Relaxed point defects in HoOF (Pnma)

Each is one defect in a periodic cell, named by the atoms that it adds and removes. Nearby atoms may have rearranged, and its site needn't be the most stable one. Unless it was free, the lattice is the bulk crystal's, which may come from another functional.

One interstitial Na atom (F24Ho24NaO24, charge +1), loosely relaxed in r2SCAN:
73
Lattice="5.9895 3.6415 6.592 5.9895 -3.6415 -6.592 0 7.2831 -6.592" pbc="T T T"
F 6.047 2.711 -10.956
Ho 4.38 4.524 -10.522
O 8.097 4.46 -10.432
Ho 7.562 2.662 -9.221
F 5.851 0.999 -8.831
F 5.931 4.465 -8.826
F 2.791 4.569 -7.679
F 8.856 4.647 -7.726
Ho 10.673 6.394 -7.299
O 6.805 -0.923 -7.184
Ho 4.698 2.715 -7.236
Ho 4.698 6.424 -7.226
O 6.89 6.424 -7.171
O 6.962 2.706 -7.075
O 0.91 6.401 -7.144
O 5.133 4.566 -6.116
O 5.102 0.902 -6.033
Ho 1.285 4.553 -5.972
Ho 7.33 4.589 -5.981
Ho 7.306 0.846 -5.929
F 9.137 6.315 -5.572
F 3.17 2.795 -5.536
F 9.185 2.765 -5.405
F 3.244 6.316 -5.448
F 6.215 -0.929 -4.358
F 6.016 2.754 -4.343
F 5.986 6.289 -4.232
Ho 4.301 0.916 -3.962
Ho 4.27 4.485 -4.029
Ho 10.274 4.652 -3.985
O 2.028 4.537 -3.88
O 8.027 4.617 -3.852
O 2.101 0.951 -3.794
O 8.046 0.955 -3.785
Ho 10.206 1.23 -3.803
Ho 4.273 7.843 -3.818
O 8.169 8.12 -3.841
O 3.968 -0.927 -2.759
O 3.8 2.733 -2.818
Ho 7.738 -0.962 -2.662
Ho 1.602 2.75 -2.659
Ho 7.544 2.818 -2.667
O 9.769 2.915 -2.655
O 9.886 6.385 -2.722
O 3.808 6.206 -2.623
Ho 7.675 6.397 -2.593
F 5.907 8.18 -2.285
F 5.725 1.045 -2.186
F 5.754 4.411 -2.198
F 8.95 0.842 -1.09
F 2.937 0.861 -1.036
F 2.868 4.44 -1.007
F 8.835 4.68 -0.987
Ho 4.64 2.715 -0.856
O 6.906 2.733 -0.568
Ho 10.611 2.743 -0.609
Ho 4.633 6.301 -0.562
O 6.818 6.336 -0.501
O 5.077 8.203 0.485
Ho 1.314 0.938 0.635
O 5.122 0.937 0.628
Ho 7.39 0.942 0.642
O 11.074 0.908 0.555
O 5.065 4.49 0.646
Ho 7.337 4.516 0.681
F 2.893 2.689 0.883
F 9.122 2.769 1.075
Na 4.763 2.71 1.712
F 6.672 2.7 2.081
F 5.957 6.43 2.312
O 3.968 2.709 3.689
Ho 7.772 2.689 3.975
F 5.755 4.595 4.363

One interstitial Na atom (F24Ho24NaO24, charge -1), relaxed in r2SCAN:
73
Lattice="5.9895 3.6415 6.592 5.9895 -3.6415 -6.592 0 7.2831 -6.592" pbc="T T T"
F 6.022 2.593 -10.997
Ho 4.437 4.451 -10.632
O 7.985 4.394 -10.525
Ho 7.582 2.655 -9.258
F 5.858 0.923 -8.873
F 5.93 4.402 -8.881
F 8.762 4.536 -7.784
F 2.828 4.415 -7.715
Ho 10.732 6.31 -7.419
Ho 4.676 2.708 -7.282
Ho 4.704 6.439 -7.276
O 6.883 6.396 -7.223
O 6.968 -0.885 -7.145
O 6.925 2.678 -7.13
O 0.995 6.304 -7.132
O 5.109 4.563 -6.166
O 5.139 0.913 -6.051
Ho 7.307 4.58 -6.051
Ho 1.281 4.469 -5.992
Ho 7.344 0.864 -5.949
F 9.182 6.301 -5.674
F 3.185 2.748 -5.526
F 9.16 2.676 -5.492
F 3.268 6.353 -5.513
F 6.186 -0.968 -4.471
F 6.019 2.787 -4.412
F 5.983 6.294 -4.312
Ho 10.259 4.588 -4.064
Ho 4.351 0.91 -3.967
Ho 4.317 4.514 -4.04
O 8.007 4.62 -3.951
O 2.111 4.558 -3.906
Ho 4.193 7.902 -3.948
O 8.264 8.028 -3.916
O 2.175 0.916 -3.797
O 7.968 0.924 -3.809
Ho 10.141 1.097 -3.788
O 4.079 -0.987 -2.833
O 3.907 2.749 -2.797
O 9.637 2.924 -2.781
O 9.913 6.311 -2.786
Ho 7.609 -1.022 -2.731
Ho 1.685 2.771 -2.704
Ho 7.504 2.808 -2.726
O 3.81 6.234 -2.692
Ho 7.676 6.363 -2.661
F 5.833 8.043 -2.302
F 5.771 0.987 -2.212
F 5.802 4.51 -2.244
F 9.051 0.881 -1.185
F 3.002 0.887 -1.077
F 2.963 4.479 -0.992
F 8.944 4.642 -0.978
Ho 4.656 2.71 -0.735
Ho 10.68 2.787 -0.706
O 6.925 2.754 -0.636
Ho 4.69 6.242 -0.637
O 6.864 6.284 -0.577
O 11.145 0.866 0.411
O 5.048 8.146 0.388
Ho 1.363 0.891 0.539
O 5.139 0.95 0.566
Ho 7.463 0.973 0.604
O 5.098 4.46 0.704
Ho 7.41 4.484 0.692
F 3.093 2.66 0.992
F 9.222 2.701 1.016
Na 5.457 2.703 1.963
F 6.182 6.541 2.072
O 3.729 2.594 3.62
Ho 7.834 2.576 3.827
F 5.847 3.397 3.942
F 5.707 5.515 4.195

One interstitial Na atom (F24Ho24NaO24, atomic moments summing to 1 μB), loosely relaxed in r2SCAN:
73
Lattice="5.9895 3.6415 6.592 5.9895 -3.6415 -6.592 0 7.2831 -6.592" pbc="T T T"
F 6.015 2.746 -10.859
Ho 4.191 4.463 -10.447
Ho 7.694 2.73 -9.234
F 5.804 0.935 -8.787
F 5.816 4.524 -8.743
F 2.84 4.649 -7.727
F 8.966 4.546 -7.647
Ho 4.864 6.227 -7.332
Ho 4.728 2.712 -7.246
O 6.971 2.681 -7.152
Ho 10.678 6.324 -7.213
O 6.74 -0.94 -7.076
O 7.007 6.337 -7.125
O 0.933 6.527 -6.949
O 5.262 4.484 -6.061
O 5.023 0.941 -6.046
Ho 7.301 0.874 -5.919
Ho 7.441 4.484 -5.938
Ho 1.398 4.568 -5.939
F 3.144 2.877 -5.597
F 3.331 5.999 -5.55
Ho 6.662 -2.567 -5.538
F 9.167 2.801 -5.539
F 9.144 6.195 -5.467
F 6.251 -0.604 -4.379
F 6.204 2.605 -4.377
F 6.048 6.39 -4.291
Ho 4.347 4.58 -3.997
O 2.115 0.944 -3.871
Ho 4.333 0.934 -3.92
O 8.207 0.92 -3.873
Ho 10.316 4.543 -3.944
O 2.201 8.185 -3.865
O 8.063 4.515 -3.814
O 2.069 4.567 -3.797
Ho 4.481 8.221 -3.82
O 7.955 8.204 -3.836
O 3.913 -0.926 -2.785
O 9.896 2.732 -2.773
O 3.961 2.799 -2.834
Ho 7.756 -0.851 -2.653
Ho 7.664 2.688 -2.653
O 9.806 6.312 -2.683
O 3.921 6.381 -2.715
Ho 1.678 2.722 -2.586
Ho 7.62 6.327 -2.635
F 5.907 0.851 -2.221
F 5.863 4.58 -2.243
F 5.886 8.298 -2.087
F 2.924 1.063 -1.418
F 8.65 0.976 -1.225
F 2.833 4.412 -1.058
F 8.811 4.49 -1.075
Ho 4.673 2.793 -0.714
Ho 10.522 2.814 -0.681
O 6.825 2.749 -0.558
Ho 4.706 6.394 -0.619
O 6.917 6.382 -0.54
Na 2.952 0.631 0.516
O 5.077 0.85 0.519
O 10.62 0.925 0.477
O 5.107 4.58 0.526
Ho 7.326 0.952 0.62
O 5.177 8.185 0.579
Ho 7.329 4.556 0.651
F 3.192 2.761 1.025
F 8.94 2.816 0.995
F 6.095 2.745 2.261
F 6.119 6.343 2.3
Ho 4.401 4.568 2.64
O 3.94 2.748 3.875
Ho 7.677 2.806 4.015
F 5.928 4.486 4.333
